Relaxed structures from a DFT study of the reaction O-H* + Ta(NtBu)(NEt2)3 → O-Ta(NtBu)(NEt2)2* + HNEt2 (first ligand exchange) on hydroxylated hexagonal La2O3(0001), with 10.0 OH per nm²

They can include metastable forms and reference structures, such as a clean host or a free molecule. Learned potentials proposed many of the starting structures, and made any amorphous part.

A slab (C16H51La36N4O60Ta), relaxed in r2SCAN+rVV10 with the first 45 atoms held:
168
Lattice="11.7859 0 0 -5.893 10.2069 0 0 0 32.5" pbc="T T F"
O 1.963 1.134 6
O 5.891 1.134 6
O 9.82 1.134 6
O -0.001 4.536 6
O 3.927 4.536 6
O 7.856 4.536 6
O -1.966 7.938 6
O 1.963 7.938 6
O 5.891 7.938 6
La -0.001 2.267 6.603
La 3.928 2.267 6.603
La 7.856 2.267 6.603
La -1.965 5.67 6.603
La 1.963 5.67 6.603
La 5.892 5.67 6.603
La -3.93 9.072 6.603
La -0.001 9.072 6.603
La 3.928 9.072 6.603
O 3.926 0 8.106
O 7.855 0 8.106
O 11.784 0 8.106
O 1.962 3.402 8.106
O 5.891 3.402 8.106
O 9.82 3.402 8.106
O -0.002 6.805 8.106
O 3.926 6.805 8.106
O 7.855 6.805 8.106
La 1.96 1.131 9.585
La 5.888 1.131 9.585
La 9.817 1.131 9.585
La -0.005 4.533 9.585
La 3.924 4.533 9.585
La 7.853 4.533 9.585
La -1.969 7.936 9.585
La 1.96 7.936 9.585
La 5.888 7.936 9.585
O -0.004 2.265 10.241
O 3.924 2.265 10.241
O 7.853 2.265 10.241
O -1.968 5.668 10.241
O 1.96 5.668 10.241
O 5.889 5.668 10.241
O -3.933 9.07 10.241
O -0.004 9.07 10.241
O 3.924 9.07 10.241
O 5.883 1.044 12.007
O 1.892 1.167 12.048
O 9.882 1.17 12.039
O 5.895 7.934 11.959
O 3.984 4.572 12.093
O 7.781 4.57 12.085
O -1.914 7.89 12.119
O 1.933 7.901 12.143
O -0.013 4.564 12.258
La 3.913 2.221 12.671
La 7.855 2.217 12.685
La -2.072 5.641 12.748
La 2.042 5.631 12.746
La 5.886 5.785 12.733
La -3.964 9.084 12.749
La 0 9.075 12.671
La 3.993 9.102 12.749
La -0.016 2.248 12.79
O 5.863 2.752 14.21
O 5.993 9.854 14.221
O 2.478 3.244 14.289
O 9.207 3.252 14.329
O -4.024 7.173 14.305
O 4.054 7.262 14.322
O 3.656 0.2 14.425
O 8.136 0.2 14.402
H 5.876 3.626 14.678
O -0.01 8.692 15.036
O 1.704 5.847 15.126
O -1.689 5.868 15.127
O 5.853 5.178 15.221
O -0.096 2.348 15.321
La 1.95 1.353 15.686
La 5.93 7.829 15.742
La 5.849 0.79 15.781
La 3.674 4.633 15.842
La 8.056 4.69 15.823
La 9.635 1.391 15.856
La 2.089 8.027 15.867
La -2.012 7.961 15.974
La -0.012 4.61 16.123
O 4.138 2.28 16.706
O 7.428 2.458 16.653
O -4.003 9.392 16.807
O 4.391 9.45 16.809
O 3.875 6.659 17.22
O -0.035 6.882 17.249
O 1.829 3.623 17.349
O 7.935 6.598 17.273
O 1.591 9.942 17.338
O -1.91 3.597 17.366
H 7.503 2.217 17.582
H 4.185 2.25 17.678
H 3.964 9.282 17.657
H -4.08 9.599 17.759
H -2.288 9.995 17.806
H 5.571 3.948 17.935
O -1.352 9.843 18.02
H 0.469 1.815 18.247
H 2.134 3.296 18.199
H 3.874 6.661 18.181
H -3.917 6.785 18.212
H 0.03 7.12 18.176
H 1.149 9.929 18.203
H 9.689 3.579 18.308
H 6.285 8.412 18.762
C 5.958 4.211 18.921
H 2.066 8.132 18.856
H 11.425 0.425 18.953
H 6.963 3.787 18.996
H 6.044 5.298 18.986
C 0.178 1.342 19.189
H 3.278 4.586 19.178
N 2.35 0.109 19.568
H 7.847 1.746 19.645
H 8.877 0.315 19.665
H -0.514 2.033 19.678
H -3.083 8.286 19.652
N 4.685 2.29 19.798
H -0.326 7.907 19.761
C 6.557 8.398 19.819
H 1.81 6.689 19.857
C 1.835 7.782 19.862
Ta 4.43 0.515 19.994
C 5.062 3.666 20.042
C 1.394 1.094 20.083
C 3.805 4.544 20.134
C -3.831 8.973 20.081
H 1.911 2.05 20.222
H 6.519 7.363 20.174
C 8.316 1.004 20.298
C 0.497 8.341 20.345
N 0.355 9.787 20.294
H 4.077 5.567 20.413
H 5.796 8.956 20.368
H 2.649 8.093 20.522
H 3.116 4.16 20.889
H 9.015 1.523 20.959
C 7.244 0.283 21.107
H 1.048 0.799 21.086
H -3.692 8.943 21.174
H 6.743 3.174 21.323
C 5.844 3.791 21.357
H 0.353 7.974 21.377
H 6.151 4.83 21.513
H 6.737 1.013 21.749
H 1.836 9.78 21.79
N 4.011 0.431 21.988
H -1.481 8.592 21.992
H 3.285 2.356 22.185
H 5.241 3.479 22.208
C -1.731 9.38 22.709
C 3.539 1.52 22.837
H 1.512 0.784 23.146
H -2.69 9.069 23.149
H 0.302 9.658 23.422
H 4.352 1.877 23.491
C 2.337 1.203 23.725
C -0.678 9.394 23.815
H 1.986 2.121 24.201
H -0.61 8.407 24.28
H 2.582 0.498 24.52
H -0.931 10.111 24.597

A slab (C16H51La36N4O60Ta), relaxed in r2SCAN+rVV10 with the first 45 atoms held:
168
Lattice="11.7859 0 0 -5.893 10.2069 0 0 0 32.5" pbc="T T F"
O 1.963 1.134 6
O 5.891 1.134 6
O 9.82 1.134 6
O -0.001 4.536 6
O 3.927 4.536 6
O 7.856 4.536 6
O -1.966 7.938 6
O 1.963 7.938 6
O 5.891 7.938 6
La -0.001 2.267 6.603
La 3.928 2.267 6.603
La 7.856 2.267 6.603
La -1.965 5.67 6.603
La 1.963 5.67 6.603
La 5.892 5.67 6.603
La -3.93 9.072 6.603
La -0.001 9.072 6.603
La 3.928 9.072 6.603
O 3.926 0 8.106
O 7.855 0 8.106
O 11.784 0 8.106
O 1.962 3.402 8.106
O 5.891 3.402 8.106
O 9.82 3.402 8.106
O -0.002 6.805 8.106
O 3.926 6.805 8.106
O 7.855 6.805 8.106
La 1.96 1.131 9.585
La 5.888 1.131 9.585
La 9.817 1.131 9.585
La -0.005 4.533 9.585
La 3.924 4.533 9.585
La 7.853 4.533 9.585
La -1.969 7.936 9.585
La 1.96 7.936 9.585
La 5.888 7.936 9.585
O -0.004 2.265 10.241
O 3.924 2.265 10.241
O 7.853 2.265 10.241
O -1.968 5.668 10.241
O 1.96 5.668 10.241
O 5.889 5.668 10.241
O -3.933 9.07 10.241
O -0.004 9.07 10.241
O 3.924 9.07 10.241
O 5.881 1.045 12.008
O 1.891 1.163 12.045
O 9.887 1.171 12.041
O 5.893 7.935 11.96
O 3.98 4.573 12.095
O 7.778 4.569 12.082
O -1.908 7.886 12.115
O 1.938 7.906 12.144
O -0.013 4.562 12.259
La 3.908 2.221 12.67
La 7.856 2.216 12.689
La -2.074 5.641 12.747
La 2.039 5.632 12.747
La 5.886 5.784 12.732
La -3.955 9.077 12.748
La 0.001 9.077 12.672
La 3.994 9.105 12.749
La -0.012 2.25 12.792
O 5.852 2.758 14.205
O 6.048 9.844 14.241
O 2.454 3.232 14.28
O 9.192 3.258 14.338
O -4.023 7.148 14.301
O 4.054 7.288 14.329
O 3.655 0.183 14.419
O 8.137 0.217 14.401
H 5.871 3.63 14.676
O 0 8.694 15.037
O 1.713 5.841 15.125
O -1.676 5.874 15.119
O 5.84 5.182 15.219
O -0.122 2.332 15.327
La 1.926 1.325 15.664
La 5.935 7.825 15.743
La 5.84 0.798 15.779
La 3.667 4.612 15.848
La 8.05 4.712 15.813
La 9.598 1.404 15.888
La 2.098 8.023 15.868
La -1.992 7.958 15.984
La -0.012 4.597 16.114
O 4.112 2.263 16.703
O 7.391 2.494 16.658
O -3.974 9.398 16.847
O 4.393 9.448 16.796
O 3.88 6.651 17.216
O -0.03 6.874 17.244
O 7.938 6.604 17.282
O 1.605 9.969 17.313
O -1.924 3.615 17.365
O 1.823 3.638 17.354
H 7.44 2.288 17.597
H 4.191 2.25 17.677
H 3.991 9.262 17.651
H -4.07 9.55 17.803
H -2.269 9.994 17.788
H 5.575 4.066 17.984
O -1.338 9.83 18.014
H 0.534 1.722 18.121
H 2.143 3.283 18.187
H 3.88 6.634 18.177
H -3.903 6.787 18.222
H 0.041 7.076 18.179
H 1.173 9.96 18.182
H 9.663 3.634 18.305
H 11.499 0.335 18.844
H 2.083 8.156 18.814
H 6.356 8.364 18.847
H 6.955 3.824 19.048
C 5.954 4.26 18.989
C 0.207 1.279 19.065
H 6.05 5.341 19.121
H 3.255 4.577 19.206
H -0.536 1.969 19.477
H 8.904 0.325 19.569
H 7.873 1.758 19.598
N 2.384 0.13 19.685
N 4.688 2.288 19.735
H -0.313 7.933 19.717
H 1.81 6.689 19.775
C 1.848 7.781 19.81
H -3.053 8.311 19.822
C 6.586 8.41 19.915
Ta 4.461 0.509 19.982
C 1.373 1.128 20.043
H 1.862 2.104 20.128
C 5.04 3.653 20.062
C 8.36 1.006 20.227
C 3.773 4.513 20.166
C -3.818 9.004 20.211
H 6.542 7.395 20.319
C 0.516 8.344 20.308
N 0.39 9.795 20.278
H 5.798 8.987 20.403
H 4.028 5.531 20.479
H 2.666 8.063 20.477
H 9.079 1.517 20.875
H 3.082 4.097 20.903
H 0.961 0.915 21.042
C 7.314 0.277 21.061
H 6.708 3.137 21.349
H 0.368 7.96 21.33
H -3.698 8.995 21.305
C 5.786 3.717 21.401
H 6.048 4.751 21.643
H 6.833 1.002 21.727
H 1.931 9.766 21.717
N 4.189 0.398 22.02
H 2.955 2.077 21.982
H -1.78 7.793 22.147
H 5.172 3.316 22.207
C 3.358 1.377 22.715
H -0.047 9.504 22.674
H 1.55 0.181 22.972
C -1.083 9.68 22.963
C -1.767 8.319 23.104
H 3.995 1.974 23.391
H -2.798 8.414 23.443
C 2.209 0.822 23.559
H -1.226 7.695 23.822
H 1.615 1.647 23.961
H -1.039 10.156 23.953
H 2.577 0.24 24.406

A slab (C16H51La36N4O60Ta), relaxed in r2SCAN+rVV10 with the first 45 atoms held:
168
Lattice="11.7859 0 0 -5.893 10.2069 0 0 0 32.5" pbc="T T F"
O 1.963 1.134 6
O 5.891 1.134 6
O 9.82 1.134 6
O -0.001 4.536 6
O 3.927 4.536 6
O 7.856 4.536 6
O -1.966 7.938 6
O 1.963 7.938 6
O 5.891 7.938 6
La -0.001 2.267 6.603
La 3.928 2.267 6.603
La 7.856 2.267 6.603
La -1.965 5.67 6.603
La 1.963 5.67 6.603
La 5.892 5.67 6.603
La -3.93 9.072 6.603
La -0.001 9.072 6.603
La 3.928 9.072 6.603
O 3.926 0 8.106
O 7.855 0 8.106
O 11.784 0 8.106
O 1.962 3.402 8.106
O 5.891 3.402 8.106
O 9.82 3.402 8.106
O -0.002 6.805 8.106
O 3.926 6.805 8.106
O 7.855 6.805 8.106
La 1.96 1.131 9.585
La 5.888 1.131 9.585
La 9.817 1.131 9.585
La -0.005 4.533 9.585
La 3.924 4.533 9.585
La 7.853 4.533 9.585
La -1.969 7.936 9.585
La 1.96 7.936 9.585
La 5.888 7.936 9.585
O -0.004 2.265 10.241
O 3.924 2.265 10.241
O 7.853 2.265 10.241
O -1.968 5.668 10.241
O 1.96 5.668 10.241
O 5.889 5.668 10.241
O -3.933 9.07 10.241
O -0.004 9.07 10.241
O 3.924 9.07 10.241
O 5.881 1.044 12.008
O 1.892 1.166 12.047
O 9.885 1.172 12.039
O 5.895 7.934 11.959
O 3.981 4.573 12.094
O 7.78 4.571 12.084
O -1.914 7.888 12.117
O 1.935 7.899 12.143
O -0.011 4.563 12.257
La 3.911 2.221 12.672
La 7.855 2.216 12.684
La -2.071 5.64 12.75
La 5.885 5.785 12.733
La -3.963 9.083 12.75
La 0 9.074 12.669
La 3.994 9.105 12.747
La -0.014 2.248 12.792
La 2.041 5.631 12.751
O 5.86 2.757 14.207
O 6.006 9.86 14.224
O 2.482 3.232 14.295
O 9.198 3.251 14.331
O -4.024 7.167 14.306
O 4.052 7.274 14.32
O 3.653 0.189 14.428
O 8.134 0.207 14.392
H 5.875 3.632 14.674
O -0.006 8.683 15.028
O 1.71 5.835 15.138
O -1.684 5.866 15.127
O 5.848 5.178 15.221
O -0.103 2.355 15.324
La 1.94 1.342 15.688
La 5.927 7.826 15.746
La 5.849 0.79 15.767
La 8.053 4.694 15.821
La 9.626 1.397 15.859
La 3.677 4.614 15.855
La 2.097 8.024 15.858
La -2.012 7.963 15.971
La -0.014 4.613 16.145
O 4.143 2.273 16.714
O 7.418 2.466 16.658
O -4.018 9.384 16.818
O 4.376 9.445 16.799
O 3.896 6.646 17.215
O 7.936 6.59 17.278
O -0.041 6.891 17.271
O 1.589 9.946 17.308
O -1.913 3.594 17.371
O 1.823 3.599 17.355
H 7.485 2.228 17.59
H 4.194 2.231 17.686
H 3.953 9.302 17.653
H -4.073 9.57 17.778
H -2.302 9.976 17.829
H 5.675 3.952 18.026
O -1.357 9.818 17.998
H 0.476 1.721 18.227
H 2.103 3.275 18.214
H 3.907 6.669 18.176
H -3.907 6.798 18.212
H -0.006 7.18 18.186
H 1.111 9.889 18.154
H 9.668 3.606 18.309
H 2.13 8.061 18.789
H 6.338 8.341 18.809
H 11.462 0.331 18.963
C 6.029 4.16 19.038
H 7.014 3.694 19.142
H 3.337 4.533 19.119
C 0.201 1.26 19.18
H 6.151 5.24 19.15
N 2.396 0.06 19.605
H -0.502 1.949 19.661
H -3.041 8.239 19.745
H 8.459 0.118 19.777
N 4.724 2.228 19.807
C 1.967 7.795 19.833
H 1.888 6.708 19.904
H -0.179 7.931 19.949
C 6.597 8.349 19.87
Ta 4.526 0.453 19.981
H 7.4 1.485 20.042
C 1.425 1.053 20.078
C 5.062 3.606 20.091
C 3.799 4.476 20.108
C -3.798 8.938 20.142
N 0.533 9.87 20.113
H 1.93 2.02 20.179
H 6.56 7.322 20.244
C 7.614 0.471 20.39
H 4.049 5.495 20.42
H 2.848 8.105 20.401
C 0.696 8.444 20.377
H 5.826 8.913 20.398
H 3.063 4.078 20.81
H 1.073 0.798 21.09
H -3.678 8.931 21.237
H 6.613 3.059 21.51
C 5.737 3.707 21.466
H 0.657 8.225 21.454
H 6.056 4.736 21.657
C 8.053 0.529 21.848
H 8.932 1.172 21.949
H -1.499 8.394 21.912
N 4.161 0.269 21.99
H 3.222 2.11 22.098
H 2.432 9.748 22.228
H 5.05 3.407 22.256
H 7.256 0.927 22.477
C 3.367 1.236 22.737
C -1.63 9.184 22.663
H 2.361 0.828 22.931
H -2.59 8.952 23.154
H 0.456 9.275 23.258
C -0.509 9.021 23.691
H 5.007 1.945 23.981
H -0.47 7.98 24.025
C 3.948 1.698 24.076
H 3.415 2.587 24.422
H -0.652 9.649 24.568
H 3.844 0.937 24.849

A slab (C16H51La36N4O60Ta), relaxed in r2SCAN+rVV10 with the first 45 atoms held:
168
Lattice="11.7859 0 0 -5.893 10.2069 0 0 0 32.5" pbc="T T F"
O 1.963 1.134 6
O 5.892 1.134 6
O 9.82 1.134 6
O -0.001 4.536 6
O 3.927 4.536 6
O 7.856 4.536 6
O -1.966 7.938 6
O 1.963 7.938 6
O 5.892 7.938 6
La -0.001 2.267 6.603
La 3.928 2.267 6.603
La 7.856 2.267 6.603
La -1.965 5.67 6.603
La 1.963 5.67 6.603
La 5.892 5.67 6.603
La -3.93 9.072 6.603
La -0.001 9.072 6.603
La 3.928 9.072 6.603
O 3.926 0 8.106
O 7.855 0 8.106
O 11.784 0 8.106
O 1.962 3.402 8.106
O 5.891 3.402 8.106
O 9.82 3.402 8.106
O -0.002 6.805 8.106
O 3.926 6.805 8.106
O 7.855 6.805 8.106
La 1.96 1.131 9.585
La 5.888 1.131 9.585
La 9.817 1.131 9.585
La -0.005 4.533 9.585
La 3.924 4.533 9.585
La 7.853 4.533 9.585
La -1.969 7.936 9.585
La 1.96 7.936 9.585
La 5.888 7.936 9.585
O -0.004 2.265 10.241
O 3.924 2.265 10.241
O 7.853 2.265 10.241
O -1.968 5.668 10.241
O 1.96 5.668 10.241
O 5.889 5.668 10.241
O -3.933 9.07 10.241
O -0.004 9.07 10.241
O 3.924 9.07 10.241
O 5.881 1.053 12.01
O 1.892 1.154 12.041
O 9.887 1.191 12.043
O 5.888 7.933 11.96
O 3.971 4.567 12.109
O 7.777 4.57 12.078
O -1.914 7.878 12.125
O 1.938 7.906 12.129
O 0.001 4.558 12.263
La 3.906 2.211 12.681
La 7.848 2.224 12.689
La 5.887 5.781 12.736
La -3.962 9.069 12.744
La -0.001 9.077 12.656
La 3.989 9.121 12.736
La 0.001 2.244 12.8
La -2.068 5.628 12.753
La 2.046 5.646 12.756
O 5.836 2.774 14.227
O 6.027 9.87 14.223
O 2.487 3.16 14.339
O -4.046 7.108 14.293
O 4.04 7.303 14.293
O 3.646 0.144 14.411
O 8.147 0.252 14.401
O 9.16 3.268 14.357
H 5.876 3.652 14.686
O 0.054 8.676 14.987
O -1.655 5.845 15.12
O 1.756 5.787 15.149
O -0.11 2.35 15.348
O 5.837 5.186 15.253
La 1.917 1.269 15.696
La 5.879 7.824 15.723
La 5.886 0.778 15.773
La 8.062 4.741 15.826
La 9.611 1.429 15.871
La 3.683 4.542 15.891
La -1.976 8.002 15.91
La 2.113 7.997 15.871
La 0.007 4.619 16.171
O 7.378 2.517 16.748
O 4.111 2.185 16.767
O -4.082 9.323 16.81
O 4.381 9.481 16.816
O 3.924 6.66 17.162
O 0.074 6.881 17.262
O -1.92 3.641 17.409
O 1.847 3.587 17.403
O -3.803 6.672 17.367
O 1.703 9.917 17.399
H -4.058 8.738 17.577
H 3.833 9.405 17.608
O -1.093 9.614 17.58
H 7.521 2.234 17.657
H 3.991 2.279 17.72
H 0.964 9.743 18.001
H -1.818 10.102 17.978
H 3.92 6.824 18.108
H -0.032 7.357 18.091
H 1.967 3.3 18.316
H 9.651 3.612 18.345
H 5.712 3.986 18.331
H -3.695 6.468 18.3
H 2.186 0.509 18.616
H 4.168 4.753 18.724
H 0.004 1.375 18.98
H 5.684 1.597 18.993
H 2.049 6.4 19.067
C 5.074 4.324 19.164
H 5.939 6.301 19.29
H 0.112 3.052 19.48
C 2.242 0.577 19.713
C 0.263 2.027 19.827
H 7.517 3.113 19.763
H -0.067 5.333 19.779
C 5.772 5.438 19.941
H -5.32 9.417 19.945
H 3.316 0.565 19.953
C 5.627 2.065 19.988
N 4.675 3.174 19.971
H 1.657 7.827 20.041
H -3.733 8.643 19.957
C 2.155 6.853 20.055
N 1.676 1.844 20.157
H 6.735 5.12 20.342
H 3.215 7.016 20.271
C -4.289 9.525 20.289
C 7.04 2.405 20.446
H 7.647 1.496 20.457
H 5.236 1.282 20.653
H 10.074 1.965 20.71
C 0.049 5.731 20.789
H 5.145 5.747 20.781
H -0.488 6.683 20.839
C -0.676 1.765 20.998
Ta 2.981 3.063 21.054
N 2.209 4.661 21.096
C 1.536 5.933 21.112
H 11.175 0.734 21.35
H 7.044 2.847 21.445
H -4.289 9.543 21.381
H -0.403 5.036 21.499
H -0.42 2.423 21.832
H 3.56 0.558 22.225
C 1.683 6.563 22.502
H 1.19 7.538 22.536
H 2.738 6.699 22.744
N 3.322 2.511 22.94
H 5.814 1.3 22.999
C 3.664 1.111 23.17
H 1.234 5.919 23.261
C 5.08 0.899 23.699
H 0.894 3.464 23.835
H -0.61 10.043 23.845
H 2.937 0.646 23.852
H 3.21 4.316 23.968
C 3.015 3.258 24.155
C 1.568 3.085 24.606
H 5.224 1.401 24.657
H 1.327 2.034 24.779
H 3.693 2.952 24.962
H 1.379 3.631 25.533

A slab (C12H40La36N3O60Ta), relaxed in r2SCAN+rVV10 with the first 45 atoms held:
152
Lattice="11.7859 0 0 -5.893 10.2069 0 0 0 32.5" pbc="T T F"
O 1.963 1.134 6
O 5.891 1.134 6
O 9.82 1.134 6
O -0.001 4.536 6
O 3.927 4.536 6
O 7.856 4.536 6
O -1.966 7.938 6
O 1.963 7.938 6
O 5.891 7.938 6
La -0.001 2.267 6.603
La 3.928 2.267 6.603
La 7.856 2.267 6.603
La -1.965 5.67 6.603
La 1.963 5.67 6.603
La 5.892 5.67 6.603
La -3.93 9.072 6.603
La -0.001 9.072 6.603
La 3.928 9.072 6.603
O 3.926 0 8.106
O 7.855 0 8.106
O 11.784 0 8.106
O 1.962 3.402 8.106
O 5.891 3.402 8.106
O 9.82 3.402 8.106
O -0.002 6.805 8.106
O 3.926 6.805 8.106
O 7.855 6.805 8.106
La 1.96 1.131 9.585
La 5.888 1.131 9.585
La 9.817 1.131 9.585
La -0.005 4.533 9.585
La 3.924 4.533 9.585
La 7.853 4.533 9.585
La -1.969 7.936 9.585
La 1.96 7.936 9.585
La 5.888 7.936 9.585
O -0.004 2.265 10.241
O 3.924 2.265 10.241
O 7.853 2.265 10.241
O -1.968 5.668 10.241
O 1.96 5.668 10.241
O 5.889 5.668 10.241
O -3.933 9.07 10.241
O -0.004 9.07 10.241
O 3.924 9.07 10.241
O 5.888 1.052 12.016
O 1.892 1.169 12.041
O 9.885 1.173 12.038
O 5.888 7.927 11.953
O 3.987 4.565 12.093
O 7.789 4.565 12.089
O -1.931 7.898 12.12
O 1.926 7.901 12.124
O -0.006 4.557 12.284
La 3.913 2.219 12.682
La 7.865 2.221 12.683
La -2.067 5.645 12.745
La 2.054 5.643 12.739
La 5.889 5.781 12.735
La -3.988 9.089 12.75
La -0.004 9.074 12.658
La 3.985 9.101 12.747
La -0.005 2.232 12.809
O 5.887 2.791 14.206
O 5.902 9.875 14.185
O 2.513 3.223 14.338
O 9.264 3.239 14.334
O -4.059 7.176 14.294
O 4.047 7.196 14.29
O 3.622 0.209 14.416
O 8.148 0.213 14.407
H 5.887 3.654 14.692
O -0.009 8.708 15
O 1.695 5.847 15.104
O -1.707 5.86 15.119
O 5.882 5.188 15.271
O -0.006 2.334 15.39
La 5.881 7.797 15.739
La 5.896 0.794 15.768
La 2.039 1.343 15.774
La 9.708 1.376 15.812
La 3.69 4.666 15.839
La 8.083 4.68 15.843
La -2.043 8.022 15.937
La 2.062 8.023 15.886
La -0.013 4.639 16.069
O 4.186 2.355 16.728
O 7.511 2.422 16.71
O -4.18 9.347 16.73
O 4.292 9.411 16.797
O 3.829 6.645 17.244
O 0.023 6.892 17.23
O 7.947 6.628 17.297
O -1.834 3.609 17.399
O 1.577 9.853 17.443
O 1.862 3.776 17.506
O -1.269 9.746 17.537
H 7.592 2.128 17.625
H 3.816 9.314 17.631
H 4.212 2.456 17.694
H -4.079 9.148 17.665
H 0.816 9.672 18.014
H 4.062 0.103 18.078
H 5.936 4 18.062
H -0.031 7.247 18.121
H 3.779 6.65 18.203
H -0.06 1.976 18.305
H 9.638 3.564 18.306
H 7.89 6.624 18.256
H 0.114 0.243 18.434
C 0.186 1.172 19.016
H 5.88 1.601 19.019
C 6.017 4.382 19.084
H 5.562 5.374 19.121
H -0.281 4.862 19.179
Ta 2.18 3.299 19.281
H 7.082 4.48 19.327
H -3.1 8.999 19.315
N 1.564 1.392 19.475
H 9.911 1.084 19.655
N 3.928 3.295 19.737
H -4.83 8.861 19.735
C 5.992 2.051 20.009
C 10.905 1.168 20.107
C 5.319 3.43 20.067
H -1.123 6.925 20.086
H 0.648 7.058 20.096
C -3.849 9.193 20.089
H 7.061 2.124 20.236
C -0.099 5.03 20.246
C 2.038 0.458 20.494
C -0.205 6.526 20.525
N 1.197 4.45 20.588
H 5.535 1.373 20.732
H -0.841 2.089 20.694
H 11.021 0.325 20.791
H 3.054 0.76 20.759
H -0.915 4.512 20.776
H -3.59 8.574 20.952
H 1.436 0.563 21.409
C 5.454 3.996 21.487
H 4.976 4.976 21.548
H -0.231 6.742 21.595
H 6.505 4.101 21.77
C 1.621 4.664 21.969
H 2.619 4.238 22.074
H 4.968 3.331 22.204
H 1.719 5.739 22.177
H 0.589 2.959 22.812
C 0.692 4.031 22.999
H -0.306 4.475 22.979
H 1.092 4.168 24.005

A slab (C12H40La36N3O60Ta), relaxed in r2SCAN+rVV10 with the first 45 atoms held:
152
Lattice="11.7859 0 0 -5.893 10.2069 0 0 0 32.5" pbc="T T F"
O 1.963 1.134 6
O 5.891 1.134 6
O 9.82 1.134 6
O -0.001 4.536 6
O 3.927 4.536 6
O 7.856 4.536 6
O -1.966 7.938 6
O 1.963 7.938 6
O 5.891 7.938 6
La -0.001 2.267 6.603
La 3.928 2.267 6.603
La 7.856 2.267 6.603
La -1.965 5.67 6.603
La 1.963 5.67 6.603
La 5.892 5.67 6.603
La -3.93 9.072 6.603
La -0.001 9.072 6.603
La 3.928 9.072 6.603
O 3.926 0 8.106
O 7.855 0 8.106
O 11.784 0 8.106
O 1.962 3.402 8.106
O 5.891 3.402 8.106
O 9.82 3.402 8.106
O -0.002 6.805 8.106
O 3.926 6.805 8.106
O 7.855 6.805 8.106
La 1.96 1.131 9.585
La 5.888 1.131 9.585
La 9.817 1.131 9.585
La -0.005 4.533 9.585
La 3.924 4.533 9.585
La 7.853 4.533 9.585
La -1.969 7.936 9.585
La 1.96 7.936 9.585
La 5.888 7.936 9.585
O -0.004 2.265 10.241
O 3.924 2.265 10.241
O 7.853 2.265 10.241
O -1.968 5.668 10.241
O 1.96 5.668 10.241
O 5.889 5.668 10.241
O -3.933 9.07 10.241
O -0.004 9.07 10.241
O 3.924 9.07 10.241
O 5.881 1.053 12.018
O 1.892 1.165 12.037
O 9.89 1.176 12.04
O 5.887 7.93 11.956
O 3.979 4.563 12.101
O 7.782 4.566 12.088
O -1.922 7.891 12.115
O 1.936 7.907 12.126
O -0.004 4.554 12.28
La 3.903 2.218 12.684
La 7.861 2.219 12.685
La -2.068 5.641 12.738
La 2.049 5.647 12.738
La 5.887 5.782 12.736
La -3.976 9.081 12.748
La -0.001 9.075 12.656
La 3.993 9.109 12.749
La -0.002 2.232 12.818
O 5.868 2.793 14.206
O 5.98 9.889 14.201
O 2.48 3.192 14.343
O 9.248 3.243 14.334
O -4.057 7.14 14.289
O 4.052 7.238 14.298
O 3.614 0.17 14.418
O 8.149 0.233 14.401
H 5.876 3.657 14.69
O 0.016 8.705 14.992
O 1.713 5.837 15.102
O -1.685 5.867 15.102
O 5.856 5.189 15.269
O -0.048 2.332 15.416
La 1.976 1.284 15.75
La 5.89 7.787 15.749
La 5.886 0.792 15.762
La 8.074 4.706 15.812
La 9.656 1.4 15.85
La 3.676 4.625 15.853
La -2.016 8.016 15.932
La 2.084 8.018 15.878
La -0.011 4.643 16.074
O 4.117 2.294 16.735
O 7.455 2.466 16.703
O -4.142 9.327 16.804
O 4.309 9.413 16.758
O 3.856 6.641 17.23
O 0.028 6.895 17.225
O 7.948 6.624 17.309
O -1.882 3.654 17.392
O 1.638 9.894 17.411
O 1.86 3.876 17.533
O -1.193 9.708 17.534
H 7.543 2.208 17.628
H 3.842 9.321 17.597
H 4.156 2.394 17.701
H -4.046 9.011 17.708
H 4.05 0.04 17.993
H 0.902 9.73 18.017
H 5.917 3.962 18.105
H -0.034 7.282 18.102
H 3.788 6.624 18.189
H 0.003 0.383 18.256
H -0.187 2.129 18.328
H 9.603 3.653 18.304
H 7.915 6.531 18.265
C 0.092 1.249 18.929
H 5.843 1.541 19.006
C 5.991 4.318 19.136
H -0.273 4.884 19.194
H 5.538 5.31 19.194
N 1.49 1.404 19.339
Ta 2.149 3.298 19.281
H 7.054 4.407 19.388
H 9.847 1.049 19.642
H 3.08 0.085 19.693
N 3.894 3.229 19.742
H -4.418 9.568 19.793
C 2.057 0.261 20.044
C 5.944 1.964 20.008
C 10.859 1.109 20.057
C 5.281 3.346 20.092
H -1.057 6.976 20.109
H 0.717 7.044 20.096
H 7.009 2.021 20.257
C -0.096 5.045 20.264
C -0.149 6.545 20.539
H 11.024 0.201 20.64
N 1.174 4.419 20.619
H 5.464 1.273 20.705
H -0.877 1.965 20.735
H -0.935 4.556 20.786
C 5.405 3.878 21.526
C 2.107 0.427 21.56
H 4.928 4.858 21.606
H -0.153 6.765 21.607
H 2.718 1.298 21.811
H 6.453 3.975 21.82
H 1.111 0.577 21.98
C 1.587 4.608 22.007
H -3.338 9.756 22.031
H 2.556 4.12 22.128
H 4.911 3.197 22.222
H 1.75 5.674 22.217
H 0.431 2.976 22.832
C 0.605 4.036 23.024
H -0.358 4.55 22.996
H 1.005 4.142 24.034
